Relaxed structures: I4/mcm Ta5Ge3(110) on R-3c GaF3(01-12)

2 cells of Ta5Ge3(110) on 3 of GaF3(01-12), with [001] along [01-1-1]; the film is strained by +1.7% and +1.2% in the plane and −0.8% along its normal. The learned potential PET-MAD placed the film on the substrate, for up to three pairs of terminations. DFT then relaxed up to 6 Å on each side of the interface, with the rest of the substrate held and the rest of the film rigid, and the same atoms of each slab alone.

The interface (108 F, 36 Ga, 24 Ge and 40 Ta atoms), relaxed in r2SCAN+rVV10:
208
Lattice="0 5.2051 0 -14.4874 0 0 0 0 50.4" pbc="T T F"
F -12.692 4.509 7.192
F -7.863 4.509 7.192
F -3.034 4.509 7.192
F -11 2.786 8.41
F -6.17 2.786 8.41
F -1.341 2.786 8.41
F -10.452 0.238 8.468
F -5.623 0.238 8.468
F -0.794 0.238 8.468
Ga -12.028 4.38 8.801
Ga -7.199 4.38 8.801
Ga -2.37 4.38 8.801
Ga -9.661 1.753 9.14
Ga -4.832 1.753 9.14
Ga -0.003 1.753 9.14
F -12.926 0.807 9.406
F -8.097 0.807 9.406
F -3.268 0.807 9.406
F -13.514 3.287 9.417
F -8.685 3.287 9.417
F -3.856 3.287 9.417
F -11.461 4.224 10.666
F -6.631 4.224 10.666
F -1.802 4.224 10.666
F -10.379 1.61 10.825
F -5.55 1.61 10.825
F -0.721 1.61 10.825
F -12.97 2.462 12.031
F -8.141 2.462 12.031
F -3.312 2.462 12.031
F -13.597 5.069 12.026
F -8.768 5.069 12.026
F -3.938 5.069 12.026
Ga -14.481 1.45 12.548
Ga -9.652 1.45 12.548
Ga -4.822 1.45 12.548
Ga -12.062 4.059 12.471
Ga -7.233 4.059 12.471
Ga -2.404 4.059 12.471
F -11.194 0.453 12.988
F -6.365 0.453 12.988
F -1.536 0.453 12.988
F -10.537 3.056 12.988
F -5.708 3.056 12.988
F -0.879 3.056 12.988
F -13.83 1.268 14.274
F -9.001 1.268 14.274
F -4.172 1.268 14.274
F -12.73 3.871 14.274
F -7.901 3.871 14.274
F -3.072 3.871 14.274
F -11.194 2.083 15.558
F -6.365 2.083 15.558
F -1.536 2.083 15.558
F -10.537 4.686 15.558
F -5.708 4.686 15.558
F -0.879 4.686 15.558
Ga -9.658 1.087 16.039
Ga -4.829 1.087 16.039
Ga 0 1.087 16.039
Ga -12.073 3.69 16.039
Ga -7.244 3.69 16.039
Ga -2.415 3.69 16.039
F -12.951 0.091 16.52
F -8.122 0.091 16.52
F -3.293 0.091 16.52
F -13.609 2.693 16.52
F -8.78 2.693 16.52
F -3.95 2.693 16.52
F -10.316 0.906 17.805
F -5.486 0.906 17.805
F -0.657 0.906 17.805
F -11.415 3.508 17.805
F -6.586 3.508 17.805
F -1.757 3.508 17.805
F -12.951 1.721 19.09
F -8.122 1.721 19.09
F -3.293 1.721 19.09
F -13.609 4.324 19.09
F -8.78 4.324 19.09
F -3.95 4.324 19.09
Ga -9.658 0.725 19.571
Ga -4.829 0.725 19.571
Ga 0 0.725 19.571
Ga -12.073 3.327 19.571
Ga -7.244 3.327 19.571
Ga -2.415 3.327 19.571
F -10.537 2.331 20.052
F -5.708 2.331 20.052
F -0.879 2.331 20.052
F -11.194 4.934 20.052
F -6.365 4.934 20.052
F -1.536 4.934 20.052
F -13.83 0.543 21.337
F -9.001 0.543 21.337
F -4.172 0.543 21.337
F -12.73 3.146 21.337
F -7.901 3.146 21.337
F -3.072 3.146 21.337
F -11.194 1.359 22.622
F -6.365 1.359 22.622
F -1.536 1.359 22.622
F -10.537 3.961 22.622
F -5.708 3.961 22.622
F -0.879 3.961 22.622
Ga -14.486 0.348 23.089
Ga -9.67 0.356 23.097
Ga -4.822 0.362 23.113
Ga -12.083 2.961 23.114
Ga -7.245 2.962 23.062
Ga -2.414 2.962 23.093
F -13.596 1.941 23.581
F -8.756 1.94 23.593
F -3.955 1.959 23.582
F -8.133 4.542 23.586
F -12.942 4.564 23.57
F -3.309 4.566 23.563
F -0.692 0.194 24.809
F -6.544 2.749 24.808
F -1.81 2.881 24.841
F -10.277 0.127 24.882
F -5.395 0.131 24.931
F -11.402 2.687 24.856
F -13.638 3.424 26.102
F -8.2 1.029 26.263
F -8.756 3.571 26.29
F -13.1 0.867 26.442
F -3.361 1.104 26.447
Ga -7.203 2.583 26.51
F -3.712 3.653 26.529
Ga -0.499 0.807 26.582
Ga -12.171 2.562 26.599
Ga -9.743 5.179 26.674
Ga -4.771 5.185 26.73
Ga -2.022 2.676 26.751
F -10.653 1.54 27.133
F -11.177 4.11 27.142
F -6.356 4.128 27.083
F -5.857 1.538 27.185
F -1.254 4.381 27.218
F -12.733 2.481 28.449
F -9.012 5.053 28.421
F -4.633 5.066 28.632
F -2.425 2.54 28.66
Ta -13.09 2.421 30.409
Ge -7.17 2.424 30.398
Ta -8.581 5.016 30.409
Ta -5.609 5.014 30.423
Ge 0 5.064 30.444
Ta -1.529 2.422 30.452
Ta -9.704 2.406 31.471
Ta -4.647 2.41 31.522
Ta -11.951 5.017 31.476
Ta -2.523 5.023 31.532
Ge -12.07 2.408 32.831
Ge -9.582 5.006 32.83
Ta -14.452 1.114 32.909
Ta -7.2 1.106 32.869
Ge -2.332 2.412 32.911
Ta -14.45 3.717 32.889
Ta -7.2 3.706 32.877
Ge -4.837 5.007 32.899
Ta -9.74 2.406 34.239
Ta -11.91 5.009 34.245
Ta -4.676 2.404 34.276
Ta -2.491 5.013 34.282
Ge -7.212 2.4 35.229
Ge -14.439 5.003 35.242
Ta -12.964 2.406 35.367
Ta -1.438 2.405 35.399
Ta -8.686 5.006 35.364
Ta -5.728 5.007 35.391
Ge -10.826 1.104 36.399
Ge -3.583 1.105 36.405
Ge -10.827 3.708 36.405
Ge -3.582 3.707 36.399
Ta -8.671 2.403 37.444
Ta -5.737 2.409 37.444
Ta -12.981 5.012 37.444
Ta -1.428 5.005 37.444
Ge -14.445 2.401 37.578
Ge -7.201 5.004 37.578
Ta -11.92 2.402 38.496
Ta -2.487 2.405 38.498
Ta -9.73 5.008 38.498
Ta -4.677 5.005 38.496
Ta -14.447 1.103 39.938
Ta -7.204 1.097 39.94
Ge -9.628 2.403 39.939
Ge -4.781 2.401 39.939
Ta -14.448 3.7 39.94
Ta -7.204 3.705 39.938
Ge -12.025 5.004 39.939
Ge -2.384 5.006 39.939
Ta -11.95 2.399 41.323
Ta -2.457 2.404 41.323
Ta -9.7 5.006 41.323
Ta -4.706 5.002 41.323
Ge -14.442 2.403 42.377
Ta -8.67 2.4 42.396
Ta -5.739 2.4 42.395
Ta -12.983 5.003 42.395
Ge -7.199 5.006 42.377
Ta -1.427 5.003 42.396
Ge -10.821 1.101 43.465
Ge -3.58 1.101 43.463
Ge -10.824 3.703 43.463
Ge -3.577 3.703 43.465

The strained slab of I4/mcm Ta5Ge3(110) alone (24 Ge and 40 Ta atoms), relaxed in r2SCAN+rVV10:
64
Lattice="0 5.2051 0 -14.4874 0 0 0 0 26.88" pbc="T T F"
Ge -7.15 2.313 6.881
Ge -14.401 4.916 6.88
Ta -13.009 2.316 7.036
Ta -1.317 2.313 7.033
Ta -8.544 4.916 7.036
Ta -5.751 4.916 7.033
Ta -9.7 2.312 7.973
Ta -4.601 2.314 7.975
Ta -11.852 4.916 7.972
Ta -2.461 4.914 7.976
Ta -14.396 1.012 9.385
Ta -7.157 1.011 9.385
Ge -11.998 2.312 9.397
Ge -2.306 2.313 9.401
Ta -14.396 3.613 9.385
Ta -7.156 3.615 9.385
Ge -9.554 4.915 9.398
Ge -4.759 4.916 9.399
Ta -9.679 2.314 10.789
Ta -4.627 2.312 10.789
Ta -11.873 4.914 10.789
Ta -2.438 4.917 10.79
Ge -7.153 2.312 11.744
Ge -14.399 4.914 11.744
Ta -12.92 2.313 11.894
Ta -1.387 2.311 11.897
Ta -8.631 4.914 11.895
Ta -5.677 4.916 11.895
Ge -10.776 1.012 12.915
Ge -3.534 1.012 12.921
Ge -10.777 3.615 12.921
Ge -3.532 3.614 12.915
Ta -8.621 2.31 13.96
Ta -5.687 2.317 13.961
Ta -12.931 4.919 13.961
Ta -1.378 4.912 13.96
Ge -14.395 2.309 14.094
Ge -7.151 4.911 14.094
Ta -11.87 2.309 15.012
Ta -2.437 2.313 15.014
Ta -9.681 4.915 15.014
Ta -4.627 4.912 15.012
Ta -14.397 1.01 16.455
Ta -7.154 1.005 16.456
Ge -9.578 2.311 16.455
Ge -4.731 2.308 16.456
Ta -14.398 3.607 16.456
Ta -7.154 3.613 16.455
Ge -11.975 4.911 16.456
Ge -2.334 4.913 16.455
Ta -11.9 2.306 17.839
Ta -2.407 2.311 17.839
Ta -9.65 4.913 17.839
Ta -4.656 4.909 17.839
Ge -14.392 2.31 18.893
Ta -8.62 2.307 18.913
Ta -5.689 2.307 18.912
Ta -12.933 4.91 18.912
Ge -7.149 4.913 18.893
Ta -1.377 4.91 18.913
Ge -10.771 1.008 19.982
Ge -3.53 1.008 19.979
Ge -10.774 3.611 19.979
Ge -3.527 3.611 19.982

The interface (108 F, 36 Ga, 24 Ge and 40 Ta atoms), relaxed in r2SCAN+rVV10:
208
Lattice="0 5.2051 0 -14.4874 0 0 0 0 50.4" pbc="T T F"
F -12.692 4.509 7.231
F -7.863 4.509 7.231
F -3.034 4.509 7.231
F -11 2.786 8.449
F -6.17 2.786 8.449
F -1.341 2.786 8.449
F -10.452 0.238 8.507
F -5.623 0.238 8.507
F -0.794 0.238 8.507
Ga -12.028 4.38 8.84
Ga -7.199 4.38 8.84
Ga -2.37 4.38 8.84
Ga -9.661 1.753 9.179
Ga -4.832 1.753 9.179
Ga -0.003 1.753 9.179
F -12.926 0.807 9.445
F -8.097 0.807 9.445
F -3.268 0.807 9.445
F -13.514 3.287 9.455
F -8.685 3.287 9.455
F -3.856 3.287 9.455
F -11.461 4.224 10.704
F -6.631 4.224 10.704
F -1.802 4.224 10.704
F -10.379 1.61 10.864
F -5.55 1.61 10.864
F -0.721 1.61 10.864
F -12.97 2.462 12.07
F -8.141 2.462 12.07
F -3.312 2.462 12.07
F -13.597 5.069 12.064
F -8.768 5.069 12.064
F -3.938 5.069 12.064
Ga -12.062 4.059 12.51
Ga -7.233 4.059 12.51
Ga -2.404 4.059 12.51
Ga -14.481 1.45 12.587
Ga -9.652 1.45 12.587
Ga -4.822 1.45 12.587
F -11.194 0.453 13.027
F -6.365 0.453 13.027
F -1.536 0.453 13.027
F -10.537 3.056 13.027
F -5.708 3.056 13.027
F -0.879 3.056 13.027
F -13.83 1.268 14.312
F -9.001 1.268 14.312
F -4.172 1.268 14.312
F -12.73 3.871 14.312
F -7.901 3.871 14.312
F -3.072 3.871 14.312
F -11.194 2.083 15.597
F -6.365 2.083 15.597
F -1.536 2.083 15.597
F -10.537 4.686 15.597
F -5.708 4.686 15.597
F -0.879 4.686 15.597
Ga -9.658 1.087 16.078
Ga -4.829 1.087 16.078
Ga 0 1.087 16.078
Ga -12.073 3.69 16.078
Ga -7.244 3.69 16.078
Ga -2.415 3.69 16.078
F -12.951 0.091 16.559
F -8.122 0.091 16.559
F -3.293 0.091 16.559
F -13.609 2.693 16.559
F -8.78 2.693 16.559
F -3.95 2.693 16.559
F -10.316 0.906 17.844
F -5.486 0.906 17.844
F -0.657 0.906 17.844
F -11.415 3.508 17.844
F -6.586 3.508 17.844
F -1.757 3.508 17.844
F -12.951 1.721 19.129
F -8.122 1.721 19.129
F -3.293 1.721 19.129
F -13.609 4.324 19.129
F -8.78 4.324 19.129
F -3.95 4.324 19.129
Ga -9.658 0.725 19.61
Ga -4.829 0.725 19.61
Ga 0 0.725 19.61
Ga -12.073 3.327 19.61
Ga -7.244 3.327 19.61
Ga -2.415 3.327 19.61
F -10.537 2.331 20.09
F -5.708 2.331 20.09
F -0.879 2.331 20.09
F -11.194 4.934 20.09
F -6.365 4.934 20.09
F -1.536 4.934 20.09
F -13.83 0.543 21.375
F -9.001 0.543 21.375
F -4.172 0.543 21.375
F -12.73 3.146 21.375
F -7.901 3.146 21.375
F -3.072 3.146 21.375
F -11.194 1.359 22.66
F -6.365 1.359 22.66
F -1.536 1.359 22.66
F -10.537 3.961 22.66
F -5.708 3.961 22.66
F -0.879 3.961 22.66
Ga -9.659 0.359 23.108
Ga -0.01 0.36 23.115
Ga -7.236 2.961 23.108
Ga -2.418 2.97 23.118
Ga -4.821 0.366 23.168
Ga -12.073 2.964 23.188
F -13.596 1.947 23.619
F -8.773 1.941 23.631
F -3.946 1.988 23.595
F -12.967 4.566 23.614
F -8.137 4.56 23.612
F -3.275 4.578 23.589
F -6.581 2.756 24.838
F -10.339 0.153 24.885
F -5.369 0.237 24.944
F -0.703 0.173 24.858
F -1.748 2.835 24.87
F -11.525 2.845 25.045
F -12.938 0.874 26.136
F -3.25 0.985 26.11
F -8.804 3.608 26.071
F -13.686 3.591 26.23
F -3.945 3.598 26.252
F -8.06 1.082 26.37
Ga -9.547 0.031 26.546
Ga -2.429 2.594 26.599
Ga -7.172 2.738 26.599
Ga -0.068 5.186 26.596
Ga -4.765 0.071 26.85
F -6.496 4.426 26.84
Ga -12.226 2.459 26.862
F -0.838 1.657 27.002
F -10.449 1.515 27.072
F -5.687 1.808 27.148
F -1.573 4.198 27.188
F -10.081 4.372 28.104
F -13.97 0.149 28.378
F -2.92 2.036 28.358
F -7.713 3.032 28.425
Ge -12.175 2.503 29.331
Ge -4.819 4.95 29.316
Ta -14.257 1.026 30.238
Ta -10.075 3.937 30.205
Ta -2.734 1.258 30.25
Ta -7.011 3.681 30.261
Ge -8.423 0.944 30.355
Ge -1.268 3.771 30.378
Ta -11.034 1.073 31.281
Ta -5.9 1.244 31.285
Ta -3.811 3.647 31.334
Ta -13.199 3.883 31.331
Ge -3.629 1.059 32.723
Ge -13.335 1.243 32.706
Ta -8.466 2.426 32.676
Ge -10.88 3.693 32.701
Ge -6.095 3.809 32.727
Ta -1.274 2.454 32.765
Ta -8.523 5.023 32.787
Ta -1.203 5.063 32.771
Ta -11.022 1.124 34.136
Ta -5.953 1.16 34.14
Ta -3.775 3.728 34.16
Ta -13.189 3.777 34.151
Ge -8.485 1.152 35.09
Ge -1.242 3.755 35.09
Ta -14.262 1.15 35.224
Ta -2.71 1.156 35.224
Ta -9.953 3.759 35.224
Ta -7.019 3.752 35.224
Ge -12.107 2.455 36.264
Ge -4.862 2.456 36.27
Ge -12.105 5.059 36.27
Ge -4.863 5.058 36.264
Ta -9.951 1.157 37.31
Ta -7.018 1.151 37.31
Ta -14.261 3.753 37.31
Ta -2.708 3.76 37.31
Ge -1.244 1.15 37.443
Ge -8.488 3.752 37.443
Ta -3.764 1.147 38.376
Ta -13.205 1.159 38.377
Ta -11.008 3.749 38.376
Ta -5.962 3.761 38.377
Ge -10.907 1.123 39.779
Ge -6.06 1.184 39.777
Ta -8.495 2.453 39.82
Ta -1.228 2.452 39.818
Ge -3.663 3.726 39.779
Ge -13.303 3.787 39.777
Ta -8.471 5.055 39.818
Ta -1.251 5.056 39.82
Ta -3.776 1.03 41.215
Ta -13.197 1.273 41.213
Ta -11.02 3.632 41.215
Ta -5.953 3.875 41.213
Ta -9.938 1.132 42.198
Ta -7.03 1.166 42.195
Ta -2.694 3.734 42.198
Ta -14.274 3.768 42.195
Ge -1.245 1.161 42.254
Ge -8.489 3.764 42.254
Ge -4.865 2.456 43.17
Ge -12.109 5.058 43.17

The strained slab of I4/mcm Ta5Ge3(110) alone (24 Ge and 40 Ta atoms), relaxed in r2SCAN+rVV10:
64
Lattice="0 5.2051 0 -14.4874 0 0 0 0 26.88" pbc="T T F"
Ge -12.116 2.458 6.522
Ge -4.872 5.061 6.522
Ge -8.494 1.157 7.426
Ge -1.25 3.76 7.426
Ta -2.737 1.125 7.497
Ta -14.25 1.189 7.497
Ta -9.981 3.728 7.497
Ta -7.006 3.792 7.497
Ta -11.044 1.023 8.485
Ta -5.943 1.291 8.485
Ta -3.801 3.625 8.485
Ta -13.186 3.894 8.485
Ge -3.651 1.093 9.915
Ge -13.336 1.222 9.915
Ta -8.466 2.461 9.908
Ta -1.277 2.456 9.906
Ge -10.894 3.696 9.915
Ge -6.092 3.824 9.915
Ta -8.521 5.058 9.906
Ta -1.222 5.063 9.908
Ta -11.025 1.151 11.33
Ta -5.962 1.164 11.33
Ta -13.205 3.767 11.33
Ta -3.781 3.754 11.33
Ge -8.493 1.156 12.266
Ge -1.25 3.758 12.266
Ta -14.27 1.153 12.4
Ta -2.718 1.16 12.401
Ta -9.961 3.763 12.401
Ta -7.027 3.756 12.4
Ge -12.115 2.459 13.44
Ge -4.87 2.46 13.446
Ge -12.113 5.062 13.446
Ge -4.871 5.061 13.44
Ta -9.959 1.161 14.486
Ta -7.026 1.155 14.486
Ta -14.269 3.757 14.486
Ta -2.716 3.764 14.486
Ge -1.252 1.154 14.62
Ge -8.496 3.756 14.62
Ta -13.213 1.163 15.553
Ta -3.772 1.151 15.553
Ta -11.016 3.753 15.553
Ta -5.97 3.765 15.553
Ge -10.915 1.127 16.955
Ge -6.068 1.188 16.953
Ta -8.503 2.457 16.997
Ta -1.236 2.456 16.994
Ge -3.671 3.73 16.955
Ge -13.312 3.791 16.953
Ta -8.479 5.059 16.994
Ta -1.259 5.06 16.997
Ta -3.784 1.034 18.391
Ta -13.205 1.276 18.389
Ta -11.028 3.636 18.391
Ta -5.961 3.879 18.389
Ta -9.946 1.136 19.375
Ta -7.038 1.17 19.371
Ge -1.253 1.165 19.43
Ta -2.702 3.738 19.375
Ta -14.282 3.772 19.371
Ge -8.497 3.768 19.43
Ge -4.873 2.459 20.347
Ge -12.117 5.062 20.347

The strained slab of I4/mcm Ta5Ge3(110) alone (24 Ge and 40 Ta atoms), relaxed in r2SCAN+rVV10:
64
Lattice="0 5.2051 0 -14.4874 0 0 0 0 26.88" pbc="T T F"
Ge -14.422 2.599 6.895
Ge -7.178 2.599 6.895
Ge -14.422 5.202 6.895
Ge -7.178 5.202 6.895
Ge -10.8 1.298 7.938
Ge -3.556 3.901 7.938
Ta -5.047 1.298 7.982
Ta -2.066 1.298 7.982
Ta -12.291 3.9 7.982
Ta -9.309 3.901 7.982
Ta -13.308 1.298 9.005
Ta -8.292 1.298 9.004
Ta -6.064 3.901 9.005
Ta -1.048 3.9 9.004
Ta -3.557 0.002 10.421
Ge -5.978 1.298 10.414
Ge -1.135 1.297 10.414
Ta -10.8 2.604 10.421
Ta -3.556 2.594 10.42
Ge -13.222 3.901 10.414
Ge -8.378 3.9 10.414
Ta -10.8 5.196 10.42
Ta -13.33 1.3 11.858
Ta -8.27 1.297 11.857
Ta -6.086 3.902 11.858
Ta -1.027 3.9 11.857
Ge -10.8 1.296 12.779
Ge -3.556 3.899 12.779
Ta -5.023 1.294 12.913
Ta -2.088 1.301 12.913
Ta -12.267 3.897 12.913
Ta -9.332 3.903 12.913
Ge -14.424 2.6 13.959
Ge -7.179 2.6 13.953
Ge -14.422 5.202 13.953
Ge -7.18 5.203 13.959
Ta -12.268 1.295 14.998
Ta -9.334 1.302 14.999
Ta -5.024 3.898 14.998
Ta -2.09 3.905 14.999
Ge -3.557 1.296 15.138
Ge -10.801 3.899 15.138
Ta -6.078 1.299 16.077
Ta -1.038 1.297 16.074
Ta -13.322 3.901 16.077
Ta -8.282 3.899 16.074
Ge -13.239 1.296 17.46
Ge -8.368 1.296 17.462
Ta -10.803 2.596 17.526
Ta -3.558 2.598 17.525
Ge -5.995 3.899 17.46
Ge -1.125 3.899 17.462
Ta -10.802 5.201 17.525
Ta -3.559 5.198 17.526
Ta -6.099 1.295 18.911
Ta -1.02 1.298 18.91
Ta -13.342 3.898 18.911
Ta -8.263 3.901 18.91
Ta -12.175 1.298 19.81
Ta -9.424 1.301 19.815
Ta -4.931 3.901 19.81
Ta -2.18 3.904 19.815
Ge -3.557 1.295 19.987
Ge -10.8 3.897 19.987
